Relaxed structures: P6/mmm ScB2(10-11) on Pm-3m SrTiO3(110)

6 cells of ScB2(10-11) on 4 of SrTiO3(110), with [1-210] along [1-12]; the film is strained by +1.4% and +1.1% in the plane and −0.2% along its normal. The learned potential PET-MAD placed the film on the substrate, for up to three pairs of terminations. DFT then relaxed up to 6 Å on each side of the interface, with the rest of the substrate held and the rest of the film rigid, and the same atoms of each slab alone.

The interface (72 B, 84 O, 36 Sc, 28 Sr and 28 Ti atoms), relaxed in r2SCAN+rVV10:
248
Lattice="7.804 5.5182 0 -7.804 5.5182 0 0 0 44.8" pbc="T T F"
O -5.85 4.438 6.723
O -1.948 4.438 6.723
O 1.954 4.438 6.723
O 5.856 4.438 6.723
O 0.002 2.602 7.629
O -3.9 8.12 7.629
O 0.002 8.12 7.629
O 3.904 8.12 7.629
Sr 0.002 0.075 7.806
Ti -1.95 3.034 7.752
Ti 1.952 3.034 7.752
Sr -3.901 5.593 7.806
Sr 0.002 5.593 7.806
Sr 3.903 5.593 7.806
Ti -1.95 8.552 7.752
Ti 1.952 8.552 7.752
O -5.852 6.721 9.042
O -1.95 6.721 9.042
O 1.952 6.721 9.042
O 5.854 6.721 9.042
O -1.952 3.964 9.302
O 1.95 3.964 9.302
O -1.952 9.482 9.302
O 1.951 9.482 9.302
O -3.902 5.502 10.537
O 0 5.502 10.537
O 3.902 5.502 10.537
Ti -5.851 5.583 10.53
Ti -1.949 5.583 10.53
Ti 1.953 5.583 10.53
Ti 5.855 5.583 10.53
O 0 11.02 10.537
Sr -3.901 2.793 10.576
Sr 0.001 2.793 10.576
Sr 3.903 2.793 10.576
Sr 0.001 8.312 10.576
O -1.951 1.38 11.922
O 1.951 1.38 11.922
O -5.853 4.139 11.922
O -1.951 4.139 11.922
O 1.951 4.139 11.922
O 5.853 4.139 11.922
O -1.951 6.898 11.922
O 1.951 6.898 11.922
Sr 0 0 13.302
O -3.902 2.759 13.302
Ti -1.951 2.759 13.302
O 0 2.759 13.302
Ti 1.951 2.759 13.302
O 3.902 2.759 13.302
Sr -3.902 5.518 13.302
Sr 0 5.518 13.302
Sr 3.902 5.518 13.302
Ti -1.951 8.277 13.302
O 0 8.277 13.302
Ti 1.951 8.277 13.302
O -1.951 1.38 14.681
O 1.951 1.38 14.681
O -5.853 4.139 14.681
O -1.951 4.139 14.681
O 1.951 4.139 14.681
O 5.853 4.139 14.681
O -1.951 6.898 14.681
O 1.951 6.898 14.681
O 0 0 16.061
Sr -3.902 2.759 16.061
Sr 0 2.759 16.061
Sr 3.902 2.759 16.061
Ti -5.853 5.518 16.061
O -3.902 5.518 16.061
Ti -1.951 5.518 16.061
O 0 5.518 16.061
Ti 1.951 5.518 16.061
O 3.902 5.518 16.061
Ti 5.853 5.518 16.061
Sr 0 8.277 16.061
O -1.951 1.38 17.44
O 1.951 1.38 17.44
O -5.853 4.139 17.44
O -1.951 4.139 17.44
O 1.951 4.139 17.44
O 5.853 4.139 17.44
O -1.951 6.898 17.44
O 1.951 6.898 17.44
Sr 0 0 18.82
O -3.902 2.759 18.82
Ti -1.951 2.759 18.82
O 0 2.759 18.82
Ti 1.951 2.759 18.82
O 3.902 2.759 18.82
Sr -3.902 5.518 18.82
Sr 0 5.518 18.82
Sr 3.902 5.518 18.82
Ti -1.951 8.277 18.82
O 0 8.277 18.82
Ti 1.951 8.277 18.82
O -1.93 4.208 20.143
O 5.903 4.19 20.196
O -1.943 1.448 20.303
O 1.951 1.395 20.277
O 1.927 4.116 20.265
O 1.957 6.906 20.265
O -1.953 6.968 20.301
O 1.928 9.649 20.273
Sr -0.029 2.769 21.532
O 3.912 5.447 21.55
Ti 1.978 5.492 21.541
Sr -3.881 8.243 21.532
Sr -0.017 8.269 21.478
Sr 3.925 8.26 21.513
Ti -5.815 5.524 21.552
O -3.905 5.506 21.552
Ti -1.979 5.465 21.564
Ti 5.84 5.538 21.55
O 0.006 5.551 21.634
O 0.027 0.038 21.676
O -2.034 3.942 22.796
O -1.937 9.543 22.918
O -5.731 4.123 23.125
O 1.969 4.204 23.123
O 2.163 6.86 23.095
O 5.731 6.745 23.153
O -2.059 6.776 23.17
O -5.685 6.889 23.155
Sr 0.02 0.02 24.13
Sr -0.074 5.537 24.106
O 0.016 2.561 24.204
O 0.084 8.088 24.208
Ti 1.941 2.794 24.312
Sr 3.996 5.46 24.302
Ti 1.961 8.208 24.265
Ti -1.918 8.34 24.264
Ti -1.866 2.752 24.411
Sr -3.849 5.428 24.376
O 3.933 2.885 24.607
O 3.844 8.152 24.856
O -1.858 4.374 25.255
O -1.457 9.585 25.669
O 0.726 4.439 26.042
O -6.023 5.298 25.961
B 1.267 3.429 26.913
B -1.471 1.681 26.96
B -5.41 4.479 27.011
Sc 3.94 7.837 27.002
Sc -1.265 4.211 27.14
B -2.806 6.332 27.118
B 3.7 5.387 27.166
B -0.067 7.948 27.195
Sc -2.642 8.835 27.208
Sc -0.085 10.594 27.239
Sc 1.364 5.976 27.294
Sc -5.208 6.94 27.276
B 0.143 2.109 27.596
B -1.159 6.745 27.6
B 1.461 8.559 27.578
B 2.804 3.984 27.706
B -3.767 4.941 27.65
B 5.312 5.871 27.659
B 0.816 1.19 29.023
B -3.096 3.96 29.022
B 6.004 4.886 29.048
B -0.45 5.78 29.05
B 3.426 3.037 29.078
B 2.126 7.654 29.05
Sc -1.632 1.913 29.396
Sc 0.979 3.717 29.43
Sc -5.527 4.661 29.433
Sc 3.575 5.601 29.485
Sc -2.925 6.502 29.459
Sc -0.343 8.353 29.467
B 3.739 8.125 29.749
B -1.466 4.432 29.754
B 1.145 6.278 29.779
B -5.359 7.184 29.776
B -2.769 9.035 29.787
B -0.166 10.865 29.765
B -0.817 3.517 31.194
B 1.782 5.36 31.205
B -4.722 6.273 31.206
B 4.391 7.206 31.198
B -2.114 8.119 31.207
B 0.481 9.964 31.206
Sc 0.64 1.458 31.534
Sc -3.261 4.216 31.54
Sc 5.846 5.14 31.542
Sc -0.658 6.057 31.538
Sc 1.949 7.899 31.539
Sc 3.243 3.297 31.552
B -1.796 2.146 31.918
B 0.806 3.986 31.918
B -5.698 4.905 31.918
B 3.407 5.825 31.918
B -3.096 6.745 31.918
B -0.495 8.584 31.918
B -1.149 1.233 33.351
B 1.452 3.072 33.351
B -5.051 3.992 33.351
B 4.053 4.911 33.351
B -2.45 5.831 33.351
B 0.151 7.67 33.351
Sc -0.995 3.769 33.707
Sc 1.607 5.609 33.707
Sc -4.897 6.528 33.707
Sc 4.208 7.448 33.707
Sc -2.295 8.368 33.707
Sc 0.306 10.207 33.707
B 0.474 1.698 34.058
B 3.075 3.537 34.058
B -3.428 4.457 34.058
B 5.676 5.376 34.058
B -0.827 6.296 34.058
B 1.774 8.136 34.058
B 1.108 0.798 35.511
B 3.709 2.637 35.511
B -2.794 3.557 35.511
B 6.311 4.476 35.511
B -0.193 5.396 35.511
B 2.409 7.236 35.511
Sc -1.335 1.493 35.799
Sc 1.266 3.332 35.799
Sc -5.237 4.252 35.799
Sc 3.867 5.171 35.799
Sc -2.636 6.091 35.799
Sc -0.035 7.931 35.799
B -1.184 4.042 36.219
B 1.417 5.881 36.219
B -5.086 6.801 36.219
B 4.019 7.721 36.219
B -2.485 8.64 36.219
B 0.117 10.48 36.219
B -0.5 3.074 37.69
B 2.102 4.914 37.69
B -4.402 5.833 37.69
B 4.703 6.753 37.69
B -1.801 7.673 37.69
B 0.801 9.512 37.69
Sc 0.941 1.033 38.035
Sc 3.542 2.872 38.035
Sc -2.961 3.792 38.035
Sc 6.144 4.711 38.035
Sc -0.36 5.631 38.035
Sc 2.242 7.471 38.035
B -1.473 1.694 38.14
B 1.128 3.533 38.14
B -5.375 4.453 38.14
B 3.729 5.372 38.14
B -2.774 6.292 38.14
B -0.173 8.132 38.14

The strained slab of P6/mmm ScB2(10-11) alone (72 B and 36 Sc atoms), relaxed in r2SCAN+rVV10:
108
Lattice="7.804 5.5182 0 -7.804 5.5182 0 0 0 25.6" pbc="T T F"
B -1.466 1.691 7.299
B 1.135 3.53 7.299
B -5.368 4.45 7.299
B 3.736 5.369 7.299
B -2.767 6.289 7.299
B -0.165 8.129 7.299
Sc -1.281 4.191 7.381
Sc 1.32 6.03 7.381
Sc -5.183 6.95 7.381
Sc 3.922 7.87 7.381
Sc -2.582 8.79 7.381
Sc 0.02 10.629 7.381
B 0.161 2.154 7.767
B 2.762 3.993 7.767
B -3.741 4.913 7.767
B 5.364 5.832 7.767
B -1.14 6.752 7.767
B 1.462 8.592 7.767
B 0.848 1.18 9.21
B 3.45 3.019 9.21
B -3.054 3.939 9.21
B 6.051 4.859 9.21
B -0.452 5.778 9.21
B 2.149 7.618 9.21
Sc -1.614 1.903 9.621
Sc 0.987 3.742 9.621
Sc -5.516 4.662 9.621
Sc 3.588 5.582 9.621
Sc -2.915 6.501 9.621
Sc -0.314 8.341 9.621
B -1.45 4.427 9.922
B 1.151 6.266 9.922
B -5.352 7.186 9.922
B 3.753 8.105 9.922
B -2.75 9.025 9.922
B -0.149 10.865 9.922
B -0.806 3.518 11.37
B 1.795 5.357 11.37
B -4.708 6.277 11.37
B 4.397 7.196 11.37
B -2.107 8.116 11.37
B 0.495 9.955 11.37
Sc 0.652 1.455 11.704
Sc 3.254 3.295 11.704
Sc -3.25 4.214 11.704
Sc 5.855 5.134 11.704
Sc -0.648 6.054 11.704
Sc 1.953 7.893 11.704
B -1.788 2.15 12.085
B 0.813 3.989 12.085
B -5.691 4.909 12.085
B 3.414 5.828 12.085
B -3.089 6.748 12.085
B -0.488 8.587 12.085
B -1.142 1.236 13.519
B 1.459 3.075 13.519
B -5.044 3.995 13.519
B 4.06 4.915 13.519
B -2.443 5.834 13.519
B 0.158 7.674 13.519
Sc -0.988 3.772 13.874
Sc 1.614 5.612 13.874
Sc -4.889 6.531 13.874
Sc 4.215 7.451 13.874
Sc -2.288 8.371 13.874
Sc 0.313 10.21 13.874
B 0.481 1.701 14.225
B 3.082 3.54 14.225
B -3.421 4.46 14.225
B 5.683 5.38 14.225
B -0.82 6.299 14.225
B 1.781 8.139 14.225
B 1.115 0.801 15.678
B 3.716 2.64 15.678
B -2.787 3.56 15.678
B 6.318 4.479 15.678
B -0.186 5.399 15.678
B 2.416 7.239 15.678
Sc -1.328 1.496 15.966
Sc 1.273 3.335 15.966
Sc -5.23 4.255 15.966
Sc 3.874 5.175 15.966
Sc -2.629 6.094 15.966
Sc -0.028 7.934 15.966
B -1.177 4.045 16.386
B 1.424 5.884 16.386
B -5.079 6.804 16.386
B 4.026 7.724 16.386
B -2.478 8.643 16.386
B 0.124 10.483 16.386
B -0.493 3.077 17.857
B 2.109 4.917 17.857
B -4.395 5.837 17.857
B 4.71 6.756 17.857
B -1.793 7.676 17.857
B 0.808 9.515 17.857
Sc 0.948 1.036 18.202
Sc 3.549 2.875 18.202
Sc -2.954 3.795 18.202
Sc 6.151 4.715 18.202
Sc -0.353 5.634 18.202
Sc 2.249 7.474 18.202
B -1.466 1.697 18.307
B 1.135 3.536 18.307
B -5.368 4.456 18.307
B 3.736 5.376 18.307
B -2.767 6.295 18.307
B -0.166 8.135 18.307
